Relaxed crystal structures

HfZr3O (Pm-3m), relaxed in r2SCAN+rVV10:
{"group": "Pm-3m", "cell": {"a": 4.52}, "sites": [["Hf", "1a", 0, 0, 0], ["Zr", "3c", 0, 0.5, 0.5], ["O", "1b", 0.5, 0.5, 0.5]]}

Ba2HfO4 (I4/mmm), relaxed in r2SCAN+rVV10:
{"group": "I4/mmm", "cell": {"a": 4.151, "c": 13.432}, "sites": [["Hf", "2a", 0, 0, 0], ["Ba", "4e", 0, 0, 0.3523], ["O", "4c", 0, 0.5, 0], ["O", "4e", 0, 0, 0.1565]]}

Cs2Hf2O5 (C2/m), relaxed in r2SCAN+rVV10:
{"group": "C2/m", "cell": {"a": 12.226, "b": 3.971, "c": 7.517, "beta": 100.08}, "sites": [["Cs", "4i", 0.393, 0, 0.1347], ["Hf", "4i", 0.1449, 0, 0.4124], ["O", "2c", 0, 0, 0.5], ["O", "4i", 0.1204, 0, 0.1603], ["O", "4i", 0.3197, 0, 0.5138]]}

Rb4Hf5O12 (P-3), relaxed in r2SCAN+rVV10:
{"group": "P-3", "cell": {"a": 5.741, "c": 11.603}, "sites": [["Hf", "1a", 0, 0, 0], ["Hf", "2c", 0, 0, 0.2578], ["Hf", "2d", "1/3", "2/3", 0.2292], ["Rb", "2d", "2/3", "1/3", 0.0897], ["Rb", "2d", "2/3", "1/3", 0.4562], ["O", "6g", 0.1363, 0.3177, 0.1173], ["O", "6g", 0.2565, 0.3458, 0.332]]}

Tl4Hf5O12 (P-3), relaxed in r2SCAN+rVV10:
{"group": "P-3", "cell": {"a": 5.722, "c": 11.638}, "sites": [["Hf", "1a", 0, 0, 0], ["Hf", "2c", 0, 0, 0.2575], ["Hf", "2d", "1/3", "2/3", 0.2289], ["Tl", "2d", "2/3", "1/3", 0.0925], ["Tl", "2d", "2/3", "1/3", 0.4497], ["O", "6g", 0.1326, 0.3178, 0.117], ["O", "6g", 0.2645, 0.3456, 0.3298]]}

Rb2Tl2Hf5O12 (P-3), relaxed in r2SCAN+rVV10:
{"group": "P-3", "cell": {"a": 5.698, "c": 11.821}, "sites": [["Hf", "1a", 0, 0, 0], ["Hf", "2c", 0, 0, 0.2523], ["Hf", "2d", "1/3", "2/3", 0.2255], ["Rb", "2d", "2/3", "1/3", 0.0909], ["Tl", "2d", "2/3", "1/3", 0.4466], ["O", "6g", 0.1328, 0.3181, 0.1156], ["O", "6g", 0.2859, 0.3443, 0.3212]]}

Cs4Hf5O12 (P-3m1), relaxed in r2SCAN+rVV10:
{"group": "P-3m1", "cell": {"a": 5.858, "c": 11.793}, "sites": [["Cs", "2d", "1/3", "2/3", 0.0971], ["Cs", "2d", "1/3", "2/3", 0.4404], ["Hf", "1a", 0, 0, 0], ["Hf", "2c", 0, 0, 0.2539], ["Hf", "2d", "1/3", "2/3", 0.7718], ["O", "6i", 0.1574, 0.8426, 0.8842], ["O", "6i", 0.1728, 0.8272, 0.6682]]}

Cs2Rb2Hf5O12 (P-3), relaxed in r2SCAN+rVV10:
{"group": "P-3", "cell": {"a": 5.825, "c": 11.51}, "sites": [["Hf", "1a", 0, 0, 0], ["Hf", "2c", 0, 0, 0.261], ["Hf", "2d", "1/3", "2/3", 0.2322], ["Cs", "2d", "2/3", "1/3", 0.1008], ["Rb", "2d", "2/3", "1/3", 0.4513], ["O", "6g", 0.1455, 0.3148, 0.1192], ["O", "6g", 0.2372, 0.3463, 0.3367]]}

Cs4Zr5O12 (P-3m1), relaxed in r2SCAN+rVV10:
{"group": "P-3m1", "cell": {"a": 5.899, "c": 11.825}, "sites": [["Cs", "2d", "1/3", "2/3", 0.096], ["Cs", "2d", "1/3", "2/3", 0.441], ["Zr", "1a", 0, 0, 0], ["Zr", "2c", 0, 0, 0.256], ["Zr", "2d", "1/3", "2/3", 0.7713], ["O", "6i", 0.1575, 0.8425, 0.8834], ["O", "6i", 0.1732, 0.8268, 0.6664]]}

Cs2Zr4O9 (R-3m), relaxed in r2SCAN+rVV10:
{"group": "R-3m", "cell": {"a": 5.754, "c": 27.977}, "sites": [["Cs", "6c", 0, 0, 0.1388], ["Zr", "6c", 0, 0, 0.3899], ["Zr", "6c", 0, 0, 0.2793], ["O", "9e", 0.5, 0, 0], ["O", "18h", 0.5015, 0.4985, 0.0946]]}

Cs4Zr5O12 (R-3m), relaxed in r2SCAN+rVV10:
{"group": "R-3m", "cell": {"a": 5.887, "c": 36.099}, "sites": [["Cs", "6c", 0, 0, 0.3029], ["Cs", "6c", 0, 0, 0.1885], ["Zr", "3a", 0, 0, 0], ["Zr", "6c", 0, 0, 0.0827], ["Zr", "6c", 0, 0, 0.4105], ["O", "18h", 0.1574, 0.8426, 0.0385], ["O", "18h", 0.1706, 0.8294, 0.11]]}

Rb4Hf5O12 (R-3), relaxed in r2SCAN+rVV10:
{"group": "R-3", "cell": {"a": 5.727, "c": 35.418}, "sites": [["Rb", "6c", 0, 0, 0.3049], ["Rb", "6c", 0, 0, 0.184], ["Hf", "3a", 0, 0, 0], ["Hf", "6c", 0, 0, 0.0832], ["Hf", "6c", 0, 0, 0.4106], ["O", "18f", 0.138, 0.3186, 0.0387], ["O", "18f", 0.2553, 0.3403, 0.1093]]}

Rb4Zr5O12 (R-3), relaxed in r2SCAN+rVV10:
{"group": "R-3", "cell": {"a": 5.771, "c": 35.555}, "sites": [["Rb", "6c", 0, 0, 0.3053], ["Rb", "6c", 0, 0, 0.1841], ["Zr", "3a", 0, 0, 0], ["Zr", "6c", 0, 0, 0.0837], ["Zr", "6c", 0, 0, 0.411], ["O", "18f", 0.1379, 0.3185, 0.0389], ["O", "18f", 0.2551, 0.3405, 0.1098]]}

PbHfO3 (R-3), relaxed in r2SCAN:
{"group": "R-3", "cell": {"a": 5.498, "c": 19.964}, "sites": [["Pb", "6c", 0, 0, 0.1115], ["Hf", "6c", 0, 0, 0.334], ["O", "18f", 0.3605, 0.0012, 0.0557]]}

Cs4Zr5O12 (P-3m1), relaxed in r2SCAN+rVV10:
{"group": "P-3m1", "cell": {"a": 5.94, "c": 22.352}, "sites": [["Cs", "2c", 0, 0, 0.0771], ["Cs", "2d", "1/3", "2/3", 0.815], ["Cs", "2d", "1/3", "2/3", 0.2982], ["Cs", "2d", "1/3", "2/3", 0.4703], ["Zr", "2d", "1/3", "2/3", 0.9889], ["Zr", "2d", "1/3", "2/3", 0.1344], ["Zr", "2c", 0, 0, 0.2345], ["Zr", "2c", 0, 0, 0.3704], ["Zr", "2d", "1/3", "2/3", 0.6439], ["O", "6i", 0.4891, 0.5109, 0.0569], ["O", "6i", 0.1676, 0.8324, 0.1798], ["O", "6i", 0.844, 0.156, 0.2971], ["O", "6i", 0.8267, 0.1733, 0.4114]]}

Cs4Zr5O12 (P63/mmc), relaxed in r2SCAN+rVV10:
{"group": "P6_3/mmc", "cell": {"a": 5.872, "c": 24.012}, "sites": [["Cs", "4f", "1/3", "2/3", 0.1752], ["Cs", "4f", "1/3", "2/3", 0.024], ["Zr", "2b", 0, 0, 0.25], ["Zr", "4e", 0, 0, 0.1222], ["Zr", "4f", "1/3", "2/3", 0.8613], ["O", "12k", 0.8456, 0.6912, 0.1904], ["O", "12k", 0.8252, 0.6504, 0.0844]]}
